Relaxed point defects in GeN2 (Pa-3)

Each is one defect in a periodic cell, named by the atoms that it adds and removes. Nearby atoms may have rearranged, and its site needn't be the most stable one. Unless it was free, the lattice is the bulk crystal's, which may come from another functional.

One interstitial Cu atom (CuGe36N72, charge +1), loosely relaxed in r2SCAN:
109
Lattice="0 -4.6783 -9.3565 -9.3565 0 4.6783 -4.6783 9.3565 0" pbc="T T T"
N -2.746 -2.76 -7.434
N -4.256 -0.42 -7.438
N -4.238 4.198 -7.272
Ge -4.66 -2.345 -7.025
Ge -7.015 0.011 -7.02
Ge -2.344 0.017 -7.027
Ge -4.674 2.327 -6.994
Ge -7.009 4.676 -6.991
N -5.065 -4.26 -6.613
N -6.584 -1.901 -6.62
N -1.936 -1.907 -6.584
N -5.095 0.415 -6.601
N -6.595 2.755 -6.608
N -5.11 5.084 -6.525
N -7.235 -4.24 -5.174
N -4.242 -1.91 -5.099
N -8.954 -1.828 -5.115
N -7.423 0.438 -5.101
N -2.759 0.427 -5.108
N -4.255 2.744 -5.078
N -8.915 2.755 -5.101
N -7.427 5.097 -5.086
Ge -6.913 -2.265 -4.729
Ge -2.346 -2.337 -4.674
Ge -9.354 0.037 -4.683
Ge -4.671 0.012 -4.686
Ge -11.662 2.346 -4.681
Ge -7.008 2.339 -4.678
Ge -2.339 2.337 -4.666
Ge -9.319 4.67 -4.68
Ge -4.679 4.662 -4.658
N -5.068 -2.747 -4.253
N -11.288 -0.391 -4.259
N -6.585 -0.395 -4.26
N -1.926 -0.42 -4.274
N -9.756 1.928 -4.257
N -11.182 4.241 -4.276
N -5.102 6.598 -4.266
N -9.847 -2.569 -4.232
N -5.094 1.913 -4.244
N -6.596 4.253 -4.246
Cu -8.53 -3.855 -3.909
N -4.28 -0.419 -2.765
N -12.106 1.934 -2.763
N -7.429 1.922 -2.753
N -2.766 1.923 -2.759
N -4.256 4.25 -2.753
N -7.438 6.591 -2.76
N -7.407 -2.73 -2.715
N -8.927 -0.389 -2.747
N -8.918 4.255 -2.745
Ge -2.403 0.001 -2.4
Ge -4.68 6.958 -2.397
Ge -9.398 -2.246 -2.276
Ge -7.015 0.016 -2.332
Ge -9.339 2.341 -2.33
Ge -4.683 2.338 -2.337
Ge -7.017 4.664 -2.339
Ge -9.35 7.016 -2.338
Ge -11.629 4.636 -2.245
N -6.578 -1.898 -1.899
N -9.774 0.44 -1.912
N -5.105 0.421 -1.92
N -11.258 2.744 -1.909
N -6.595 2.756 -1.912
N -1.925 2.752 -1.917
N -9.751 5.094 -1.906
N -5.104 5.083 -1.924
N -6.603 7.432 -1.923
N -4.273 7.334 -0.465
N -8.935 -1.912 -0.404
N -7.435 0.425 -0.414
N -2.799 0.427 -0.443
N -8.936 2.759 -0.408
N -4.264 2.758 -0.42
N -12.103 5.101 -0.388
N -7.442 5.074 -0.419
N -2.767 5.123 -0.418
N -8.946 7.427 -0.424
Ge -5.028 9.008 -0.344
Ge -9.354 0.014 -0.003
Ge -4.689 0.002 -0.005
Ge -7.019 2.34 0.005
Ge -2.353 2.37 0.002
Ge -9.355 4.671 0.017
Ge -4.683 4.665 0.002
Ge -11.685 7.017 0.01
Ge -7.078 6.951 -0.003
N -6.596 -0.417 0.419
N -9.773 1.924 0.432
N -5.097 1.92 0.42
N -6.599 4.248 0.423
N -11.267 4.254 0.442
N -9.779 6.596 0.421
N -5.119 6.558 0.425
N -6.702 8.892 0.403
N -8.93 -0.436 1.884
N -7.438 1.927 1.927
N -8.934 4.275 1.924
N -12.11 6.596 1.915
N -7.438 6.593 1.92
N -8.911 8.939 1.909
Ge -6.984 0.004 2.324
Ge -9.356 2.375 2.345
Ge -11.69 4.68 2.349
Ge -9.353 7.022 2.339
N -9.822 0.408 2.655
N -9.776 5.117 2.753
N -11.281 7.439 2.754

One interstitial Cu atom (CuGe36N72, charge +3), loosely relaxed in r2SCAN:
109
Lattice="0 -4.6783 -9.3565 -9.3565 0 4.6783 -4.6783 9.3565 0" pbc="T T T"
N -2.749 -2.758 -7.435
N -4.259 -0.42 -7.438
N -4.249 4.251 -7.334
Ge -4.658 -2.348 -7.028
Ge -2.347 0.017 -7.023
Ge -4.679 2.32 -7.008
Ge -7.019 4.677 -6.996
N -5.066 -4.266 -6.614
N -6.59 -1.909 -6.618
N -1.945 -1.903 -6.582
N -5.093 0.411 -6.6
N -6.594 2.755 -6.612
N -5.105 5.099 -6.551
N -7.218 -4.279 -5.175
N -4.239 -1.913 -5.099
N -8.99 -1.843 -5.102
N -7.425 0.426 -5.098
N -2.755 0.428 -5.104
N -8.919 2.746 -5.102
N -4.257 2.755 -5.088
N -7.422 5.095 -5.087
Ge -2.345 -2.337 -4.672
Ge -6.853 -2.248 -4.738
Ge -4.659 0.016 -4.689
Ge -9.356 0.054 -4.673
Ge -11.664 2.334 -4.679
Ge -7.005 2.344 -4.679
Ge -2.338 2.336 -4.669
Ge -9.313 4.665 -4.684
Ge -4.673 4.666 -4.66
N -5.054 -2.753 -4.251
N -11.288 -0.387 -4.26
N -6.594 -0.392 -4.259
N -1.925 -0.418 -4.27
N -9.752 1.932 -4.256
N -5.093 1.918 -4.262
N -11.187 4.228 -4.268
N -6.591 4.254 -4.254
N -5.102 6.597 -4.265
N -9.876 -2.529 -4.215
Cu -8.506 -3.724 -3.995
N -4.281 -0.422 -2.767
N -12.107 1.94 -2.761
N -7.427 1.922 -2.755
N -2.77 1.922 -2.761
N -4.26 4.251 -2.751
N -7.434 6.588 -2.757
N -7.404 -2.743 -2.697
N -8.932 -0.388 -2.743
N -8.92 4.255 -2.746
Ge -2.397 -0.002 -2.393
Ge -4.679 6.957 -2.393
Ge -7.014 0.022 -2.323
Ge -9.337 2.343 -2.326
Ge -4.687 2.336 -2.34
Ge -7.013 4.661 -2.336
Ge -9.342 7.018 -2.332
Ge -9.415 -2.239 -2.24
Ge -11.624 4.638 -2.25
N -6.584 -1.904 -1.902
N -9.772 0.436 -1.911
N -5.104 0.417 -1.926
N -11.263 2.745 -1.911
N -1.936 2.749 -1.918
N -6.595 2.752 -1.914
N -9.746 5.092 -1.911
N -5.099 5.081 -1.921
N -6.602 7.43 -1.92
N -4.266 7.335 -0.455
N -8.936 -1.909 -0.39
N -7.435 0.417 -0.41
N -2.795 0.423 -0.44
N -8.938 2.752 -0.406
N -4.276 2.757 -0.419
N -12.104 5.097 -0.392
N -7.442 5.07 -0.419
N -2.763 5.113 -0.416
N -8.949 7.424 -0.421
Ge -4.999 9.007 -0.297
Ge -9.356 0.014 0.006
Ge -4.69 0 -0.005
Ge -7.018 2.337 0.008
Ge -2.39 2.359 -0.006
Ge -9.354 4.668 0.016
Ge -4.691 4.66 0.005
Ge -11.685 7.017 0.016
Ge -7.079 6.951 -0.004
N -6.597 -0.422 0.418
N -9.774 1.921 0.428
N -5.101 1.916 0.42
N -6.605 4.245 0.422
N -11.272 4.255 0.438
N -9.777 6.59 0.418
N -5.115 6.558 0.423
N -6.691 8.901 0.408
N -8.933 -0.434 1.901
N -7.444 1.919 1.938
N -8.937 4.269 1.928
N -12.108 6.594 1.92
N -7.435 6.591 1.92
N -8.915 8.933 1.908
Ge -6.98 -0.004 2.313
Ge -9.367 2.362 2.334
Ge -11.693 4.674 2.345
Ge -7.015 4.687 2.333
Ge -9.35 7.022 2.336
N -9.816 0.406 2.682
N -9.771 5.102 2.757
N -11.279 7.429 2.756

One interstitial Cu atom (CuGe36N72, charge -1), loosely relaxed in r2SCAN:
109
Lattice="0 -4.6783 -9.3565 -9.3565 0 4.6783 -4.6783 9.3565 0" pbc="T T T"
N -2.756 -2.76 -7.437
N -4.26 -0.419 -7.441
N -4.332 4.148 -7.285
Ge -4.66 -2.345 -7.029
Ge -2.348 0.014 -7.029
Ge -4.689 2.318 -6.992
Ge -7.012 4.663 -7.005
N -5.058 -4.255 -6.626
N -6.58 -1.898 -6.638
N -1.944 -1.907 -6.587
N -5.1 0.411 -6.601
N -6.615 2.733 -6.602
N -5.174 5.001 -6.494
N -7.269 -4.367 -5.23
N -9.08 -1.794 -5.197
N -4.235 -1.914 -5.094
N -7.425 0.434 -5.099
N -2.761 0.416 -5.109
N -8.916 2.744 -5.105
N -4.255 2.732 -5.071
N -7.438 5.091 -5.082
Ge -6.926 -2.267 -4.732
Ge -2.343 -2.342 -4.68
Ge -9.371 0.023 -4.69
Ge -4.67 0.007 -4.681
Ge -11.676 2.339 -4.695
Ge -7.016 2.333 -4.683
Ge -2.345 2.331 -4.675
Ge -9.332 4.667 -4.692
Ge -4.684 4.653 -4.663
N -9.911 -2.582 -4.354
N -11.162 4.17 -4.369
N -11.311 -0.38 -4.256
N -6.573 -0.381 -4.257
N -1.925 -0.425 -4.272
N -9.757 1.913 -4.263
N -5.103 6.596 -4.252
N -5.057 -2.755 -4.246
N -5.1 1.906 -4.239
N -6.606 4.247 -4.24
Cu -8.374 -3.684 -3.733
N -8.922 -0.387 -2.751
N -4.261 -0.413 -2.761
N -12.109 1.922 -2.76
N -7.432 1.922 -2.752
N -2.786 1.92 -2.781
N -4.268 4.248 -2.756
N -7.432 6.594 -2.759
N -8.916 4.253 -2.745
N -7.312 -2.663 -2.592
Ge -2.374 0.003 -2.377
Ge -4.681 6.981 -2.372
Ge -9.394 -2.26 -2.276
Ge -7.005 0.025 -2.331
Ge -9.347 2.337 -2.339
Ge -4.687 2.337 -2.342
Ge -7.02 4.664 -2.339
Ge -9.333 7.019 -2.329
Ge -11.628 4.642 -2.249
N -9.77 0.439 -1.912
N -5.087 0.433 -1.922
N -11.258 2.73 -1.907
N -6.598 2.755 -1.911
N -1.955 2.758 -1.949
N -9.734 5.094 -1.894
N -5.109 5.084 -1.925
N -6.598 7.434 -1.922
N -6.505 -1.829 -1.819
N -4.28 7.359 -0.456
N -8.939 -1.907 -0.388
N -7.432 0.43 -0.41
N -2.796 0.417 -0.442
N -8.937 2.757 -0.415
N -4.272 2.765 -0.426
N -12.108 5.096 -0.379
N -7.437 5.085 -0.424
N -2.782 5.127 -0.425
N -8.924 7.427 -0.411
Ge -4.884 9.152 -0.214
Ge -9.355 0.007 0.002
Ge -4.677 0 -0.008
Ge -7.02 2.339 0.008
Ge -2.371 2.373 -0.018
Ge -9.35 4.676 0.011
Ge -4.69 4.674 -0.001
Ge -11.683 7.02 0.022
Ge -7.05 6.982 0.001
N -6.591 -0.404 0.43
N -9.773 1.921 0.423
N -5.1 1.921 0.411
N -11.27 4.251 0.444
N -6.601 4.252 0.417
N -9.768 6.597 0.422
N -5.118 6.56 0.413
N -6.67 8.907 0.399
N -8.942 -0.432 1.882
N -7.439 1.931 1.915
N -8.939 4.275 1.908
N -12.113 6.578 1.902
N -7.449 6.576 1.918
N -8.908 8.934 1.902
Ge -6.985 -0.008 2.313
Ge -9.376 2.365 2.333
Ge -11.696 4.67 2.339
Ge -7.022 4.68 2.336
Ge -9.357 7.013 2.334
N -9.815 0.409 2.676
N -9.781 5.118 2.739
N -11.272 7.41 2.731

One interstitial Cu atom (CuGe36N72, atomic moments summing to 0.9 μB), loosely relaxed in r2SCAN:
109
Lattice="0 -4.6783 -9.3565 -9.3565 0 4.6783 -4.6783 9.3565 0" pbc="T T T"
N -2.744 -2.762 -7.435
N -4.256 -0.421 -7.438
N -4.212 4.174 -7.201
Ge -4.659 -2.348 -7.026
Ge -2.345 0.018 -7.034
Ge -4.672 2.331 -6.993
Ge -6.995 4.666 -7.008
N -5.055 -4.261 -6.621
N -6.584 -1.897 -6.623
N -1.936 -1.908 -6.584
N -5.096 0.415 -6.603
N -6.595 2.747 -6.606
N -5.109 5.069 -6.498
N -7.188 -4.212 -5.183
N -4.235 -1.909 -5.098
N -8.962 -1.81 -5.115
N -7.42 0.442 -5.1
N -2.761 0.426 -5.115
N -4.257 2.735 -5.067
N -8.912 2.753 -5.103
N -7.424 5.094 -5.09
Ge -6.921 -2.277 -4.726
Ge -2.342 -2.34 -4.677
Ge -9.357 0.041 -4.686
Ge -4.672 0.011 -4.686
Ge -7.007 2.338 -4.678
Ge -2.342 2.336 -4.665
Ge -11.677 2.359 -4.689
Ge -9.314 4.673 -4.684
Ge -4.679 4.659 -4.651
N -5.06 -2.743 -4.251
N -11.295 -0.382 -4.264
N -6.585 -0.397 -4.263
N -1.929 -0.424 -4.284
N -9.759 1.931 -4.259
N -11.162 4.245 -4.287
N -5.1 6.6 -4.263
N -9.853 -2.519 -4.219
N -5.095 1.907 -4.234
N -6.6 4.25 -4.242
Cu -8.514 -3.85 -3.85
N -4.28 -0.419 -2.766
N -12.105 1.933 -2.766
N -7.43 1.922 -2.753
N -2.772 1.926 -2.76
N -4.259 4.245 -2.751
N -7.438 6.591 -2.761
N -7.401 -2.717 -2.718
N -8.924 -0.379 -2.745
N -8.916 4.256 -2.742
Ge -2.398 -0.002 -2.403
Ge -4.682 6.959 -2.393
Ge -9.397 -2.242 -2.288
Ge -7.015 0.016 -2.333
Ge -9.341 2.344 -2.333
Ge -4.684 2.334 -2.334
Ge -7.019 4.665 -2.338
Ge -9.351 7.015 -2.339
Ge -11.635 4.632 -2.24
N -6.577 -1.895 -1.896
N -9.773 0.446 -1.914
N -5.107 0.419 -1.922
N -11.255 2.74 -1.91
N -6.598 2.756 -1.911
N -1.932 2.754 -1.919
N -9.751 5.092 -1.904
N -5.109 5.076 -1.926
N -6.604 7.431 -1.926
N -4.28 7.304 -0.488
N -8.937 -1.913 -0.41
N -7.433 0.425 -0.415
N -2.811 0.418 -0.445
N -8.939 2.76 -0.41
N -4.263 2.756 -0.419
N -12.1 5.104 -0.379
N -7.444 5.073 -0.419
N -2.772 5.13 -0.42
N -8.952 7.423 -0.429
Ge -5.006 9.034 -0.334
Ge -9.355 0.013 -0.007
Ge -4.689 -0.001 -0.007
Ge -7.022 2.339 0.006
Ge -2.343 2.369 0.003
Ge -9.356 4.67 0.02
Ge -4.686 4.664 0.002
Ge -11.688 7.016 0.01
Ge -7.077 6.958 -0.005
N -6.597 -0.415 0.422
N -9.774 1.926 0.429
N -5.099 1.92 0.42
N -6.603 4.245 0.423
N -11.267 4.254 0.448
N -5.12 6.546 0.416
N -9.782 6.594 0.42
N -6.729 8.868 0.395
N -8.938 -0.434 1.868
N -7.44 1.931 1.924
N -8.937 4.274 1.924
N -12.109 6.596 1.91
N -7.44 6.586 1.923
N -8.903 8.936 1.904
Ge -6.985 0.009 2.333
Ge -7.018 4.687 2.337
Ge -9.353 7.023 2.338
Ge -9.364 2.365 2.351
Ge -11.69 4.682 2.351
N -9.846 0.41 2.618
N -11.28 7.439 2.748
N -9.778 5.12 2.75

One interstitial Cu atom (CuGe36N72, charge +2, atomic moments summing to 0.8 μB), loosely relaxed in r2SCAN:
109
Lattice="0 -4.6783 -9.3565 -9.3565 0 4.6783 -4.6783 9.3565 0" pbc="T T T"
N -2.742 -2.76 -7.439
N -4.255 -0.419 -7.439
N -4.251 4.205 -7.261
Ge -4.66 -2.343 -7.029
Ge -2.345 0.018 -7.026
Ge -4.679 2.32 -6.994
Ge -7.016 4.676 -6.991
N -5.067 -4.26 -6.613
N -6.586 -1.902 -6.623
N -1.937 -1.906 -6.587
N -5.095 0.413 -6.602
N -6.598 2.755 -6.608
N -5.118 5.09 -6.517
N -7.233 -4.23 -5.184
N -4.24 -1.911 -5.1
N -8.953 -1.845 -5.112
N -7.426 0.432 -5.101
N -2.757 0.426 -5.107
N -4.258 2.746 -5.079
N -8.924 2.756 -5.101
N -7.428 5.097 -5.084
Ge -6.9 -2.253 -4.733
Ge -2.343 -2.336 -4.674
Ge -9.353 0.042 -4.68
Ge -4.668 0.014 -4.688
Ge -11.665 2.34 -4.684
Ge -7.009 2.342 -4.677
Ge -2.34 2.336 -4.667
Ge -9.318 4.675 -4.683
Ge -4.679 4.662 -4.65
N -5.063 -2.747 -4.255
N -11.28 -0.394 -4.26
N -6.588 -0.391 -4.26
N -1.924 -0.419 -4.274
N -9.758 1.932 -4.257
N -11.202 4.25 -4.28
N -5.102 6.599 -4.262
N -9.827 -2.578 -4.24
N -5.096 1.914 -4.248
N -6.601 4.255 -4.248
Cu -8.516 -3.868 -3.886
N -4.28 -0.419 -2.767
N -12.108 1.936 -2.766
N -7.431 1.923 -2.755
N -2.766 1.922 -2.759
N -8.926 4.258 -2.75
N -4.258 4.25 -2.751
N -7.436 6.592 -2.759
N -7.401 -2.725 -2.723
N -8.931 -0.391 -2.748
Ge -2.401 0.001 -2.4
Ge -4.677 6.957 -2.395
Ge -4.668 -2.335 -2.336
Ge -9.403 -2.241 -2.253
Ge -7.012 0.021 -2.33
Ge -9.339 2.341 -2.33
Ge -4.686 2.338 -2.338
Ge -7.015 4.664 -2.338
Ge -11.621 4.629 -2.226
N -6.582 -1.9 -1.902
N -9.774 0.436 -1.913
N -5.103 0.421 -1.923
N -11.26 2.74 -1.911
N -1.925 2.749 -1.918
N -6.598 2.756 -1.915
N -9.75 5.096 -1.911
N -5.102 5.083 -1.921
N -6.602 7.433 -1.922
N -4.27 7.337 -0.459
N -8.935 -1.911 -0.395
N -7.435 0.424 -0.417
N -2.794 0.427 -0.443
N -8.939 2.759 -0.411
N -4.267 2.758 -0.42
N -12.105 5.102 -0.385
N -7.443 5.075 -0.421
N -2.762 5.112 -0.418
N -8.947 7.428 -0.423
Ge -5.017 9.012 -0.335
Ge -9.352 0.015 -0.001
Ge -4.689 0.003 -0.007
Ge -7.018 2.341 0.003
Ge -2.366 2.362 -0.006
Ge -9.354 4.671 0.018
Ge -4.686 4.663 0.003
Ge -11.685 7.018 0.014
Ge -7.078 6.953 -0.002
N -6.595 -0.418 0.414
N -9.774 1.924 0.426
N -5.098 1.919 0.419
N -6.602 4.25 0.42
N -11.269 4.253 0.442
N -9.778 6.594 0.419
N -5.117 6.562 0.426
N -6.693 8.901 0.405
N -8.929 -0.436 1.89
N -7.438 1.927 1.924
N -8.934 4.273 1.924
N -12.11 6.594 1.916
N -7.439 6.594 1.921
N -8.916 8.937 1.91
Ge -6.984 0.002 2.309
Ge -9.356 2.371 2.332
Ge -11.691 4.677 2.347
Ge -7.013 4.689 2.332
Ge -9.354 7.022 2.338
N -9.814 0.41 2.666
N -9.773 5.108 2.756
N -11.282 7.436 2.754

O in place of one N atom (Ge36N71O, charge -1), loosely relaxed in r2SCAN:
108
Lattice="0 -4.6783 -9.3565 -9.3565 0 4.6783 -4.6783 9.3565 0" pbc="T T T"
N -2.766 -2.756 -7.439
N -4.263 -0.413 -7.433
N -4.293 4.213 -7.439
Ge -4.684 -2.336 -7.018
Ge -7.024 0.002 -7.011
Ge -2.339 0 -7.023
Ge -4.688 2.335 -7.016
Ge -7.025 4.676 -7.018
N -5.093 -4.252 -6.589
N -6.609 -1.912 -6.591
N -1.927 -1.922 -6.601
N -5.101 0.422 -6.593
N -6.601 2.752 -6.583
N -5.111 5.08 -6.607
N -7.44 -4.285 -5.145
N -8.961 -1.918 -5.108
N -4.283 -1.92 -5.089
N -7.439 0.41 -5.085
N -2.761 0.424 -5.109
N -8.938 2.76 -5.095
N -4.262 2.759 -5.102
N -7.441 5.103 -5.094
Ge -7.045 -2.359 -4.683
Ge -2.352 -2.333 -4.673
Ge -9.357 0.001 -4.681
Ge -4.682 0 -4.668
Ge -11.698 2.337 -4.693
Ge -7.021 2.336 -4.665
Ge -9.361 4.687 -4.673
Ge -4.677 4.688 -4.688
N -9.829 -2.749 -4.292
N -11.283 -0.413 -4.267
N -1.921 -0.414 -4.27
N -9.777 1.921 -4.26
N -5.101 1.927 -4.26
N -11.284 4.251 -4.282
N -6.601 4.266 -4.255
N -5.096 6.605 -4.28
N -5.125 -2.75 -4.239
N -6.61 -0.44 -4.245
O -7.715 -3.028 -3.036
N -8.92 -0.439 -2.764
N -4.238 -0.374 -2.759
N -12.116 1.918 -2.767
N -7.434 1.914 -2.75
N -2.752 1.941 -2.775
N -8.951 4.267 -2.761
N -4.262 4.27 -2.767
N -7.457 6.613 -2.756
Ge -9.368 -2.36 -2.368
Ge -11.724 4.674 -2.366
Ge -4.677 7.023 -2.354
Ge -4.744 -2.287 -2.293
Ge -6.975 -0.05 -2.292
Ge -2.341 0.011 -2.344
Ge -9.351 2.335 -2.343
Ge -4.672 2.356 -2.343
Ge -7.029 4.692 -2.339
N -9.769 0.402 -1.931
N -5.049 0.494 -1.926
N -11.278 2.756 -1.932
N -6.604 2.769 -1.92
N -1.922 2.782 -1.938
N -9.802 5.109 -1.937
N -5.101 5.106 -1.928
N -6.6 7.441 -1.927
N -6.39 -1.697 -1.714
N -8.933 -1.926 -0.45
N -12.118 5.123 -0.452
N -7.441 0.45 -0.383
N -2.761 0.426 -0.421
N -8.943 2.77 -0.427
N -4.261 2.777 -0.415
N -7.438 5.104 -0.422
N -2.763 5.105 -0.43
N -8.869 7.439 -0.37
N -4.261 7.437 -0.427
Ge -11.649 7.065 -0.072
Ge -9.355 0.002 -0.011
Ge -4.691 -0.004 -0.015
Ge -0.004 0.009 -0.001
Ge -11.697 2.348 -0.011
Ge -7.02 2.348 0.003
Ge -2.353 2.346 -0.017
Ge -9.366 4.695 -0.011
Ge -4.683 4.683 -0.003
Ge -7.008 7.025 0.008
N -9.782 1.93 0.409
N -5.098 1.934 0.42
N -11.283 4.274 0.389
N -6.603 4.264 0.419
N -9.738 6.606 0.439
N -5.097 6.597 0.412
N -6.595 8.948 0.42
N -6.605 -0.364 0.481
N -8.947 -0.417 1.909
N -7.447 1.936 1.925
N -8.942 4.265 1.913
N -12.107 6.611 1.892
N -7.432 6.593 1.934
N -8.935 8.945 1.926
Ge -7.02 0.008 2.336
Ge -9.363 2.348 2.329
Ge -11.697 4.699 2.316
Ge -9.354 7.02 2.339
N -9.784 0.423 2.747
N -11.275 7.438 2.747
N -9.779 5.101 2.755

O in place of one N atom (Ge36N71O, atomic moments summing to 0.8 μB), loosely relaxed in r2SCAN:
108
Lattice="0 -4.6783 -9.3565 -9.3565 0 4.6783 -4.6783 9.3565 0" pbc="T T T"
N -2.761 -2.761 -7.438
N -4.259 -0.422 -7.433
N -4.272 4.233 -7.437
Ge -4.677 -2.341 -7.016
Ge -7.018 0 -7.016
Ge -2.339 -0.002 -7.02
Ge -4.682 2.331 -7.016
Ge -7.019 4.674 -7.018
N -5.093 -4.258 -6.592
N -6.6 -1.919 -6.598
N -1.926 -1.924 -6.6
N -5.098 0.414 -6.594
N -6.597 2.753 -6.591
N -5.098 5.087 -6.603
N -7.435 -4.273 -5.121
N -8.944 -1.926 -5.099
N -4.272 -1.922 -5.089
N -7.435 0.408 -5.087
N -2.755 0.417 -5.102
N -8.933 2.755 -5.093
N -4.257 2.757 -5.099
N -7.438 5.099 -5.096
Ge -7.03 -2.355 -4.703
Ge -2.34 -2.339 -4.677
Ge -9.354 -0.005 -4.678
Ge -4.675 -0.002 -4.672
Ge -11.695 2.333 -4.683
Ge -7.014 2.335 -4.673
Ge -9.357 4.678 -4.675
Ge -4.678 4.68 -4.682
N -9.799 -2.759 -4.274
N -11.275 -0.421 -4.26
N -1.914 -0.422 -4.264
N -9.773 1.916 -4.257
N -5.096 1.921 -4.259
N -11.279 4.254 -4.268
N -6.599 4.26 -4.258
N -5.088 6.599 -4.273
N -5.116 -2.753 -4.243
N -6.605 -0.442 -4.247
O -7.607 -2.932 -2.931
N -8.922 -0.44 -2.755
N -4.242 -0.4 -2.756
N -12.114 1.914 -2.761
N -7.433 1.925 -2.754
N -2.753 1.926 -2.766
N -8.946 4.267 -2.758
N -4.254 4.262 -2.764
N -7.43 6.602 -2.76
Ge -9.382 -2.354 -2.356
Ge -11.71 4.65 -2.355
Ge -4.67 -2.322 -2.324
Ge -7.002 0.005 -2.324
Ge -2.334 0.003 -2.341
Ge -9.352 2.334 -2.34
Ge -4.672 2.345 -2.34
Ge -7.018 4.683 -2.338
Ge -4.674 7.017 -2.345
N -9.768 0.403 -1.924
N -5.069 0.451 -1.918
N -11.275 2.75 -1.924
N -6.597 2.765 -1.918
N -1.918 2.764 -1.929
N -9.796 5.107 -1.931
N -5.094 5.098 -1.926
N -6.591 7.438 -1.923
N -6.41 -1.734 -1.735
N -8.925 -1.93 -0.444
N -7.432 0.435 -0.402
N -2.751 0.42 -0.42
N -8.938 2.762 -0.424
N -4.256 2.766 -0.418
N -12.109 5.111 -0.443
N -7.435 5.099 -0.421
N -2.757 5.097 -0.421
N -8.903 7.438 -0.392
N -4.258 7.432 -0.421
Ge -9.35 -0.001 -0.005
Ge -4.669 0.005 0.004
Ge -11.694 2.338 -0.002
Ge -7.016 2.344 0.003
Ge -2.343 2.34 -0.009
Ge -9.356 4.683 -0.001
Ge -4.677 4.679 -0.001
Ge -11.678 7.03 0.002
Ge -7.009 7.018 0.004
N -6.592 -0.393 0.448
N -9.776 1.922 0.413
N -5.094 1.928 0.421
N -11.275 4.265 0.402
N -6.597 4.26 0.419
N -9.756 6.6 0.432
N -5.096 6.594 0.418
N -6.59 8.939 0.42
N -8.936 -0.422 1.914
N -7.438 1.924 1.921
N -8.935 4.258 1.919
N -12.108 6.598 1.918
N -7.431 6.594 1.927
N -8.933 8.937 1.928
Ge -7.014 -0.001 2.339
Ge -9.357 2.34 2.333
Ge -11.691 4.682 2.333
Ge -9.351 7.015 2.343
N -9.773 0.418 2.752
N -9.773 5.095 2.759
N -11.272 7.433 2.758
Ge -14.032 9.355 4.678
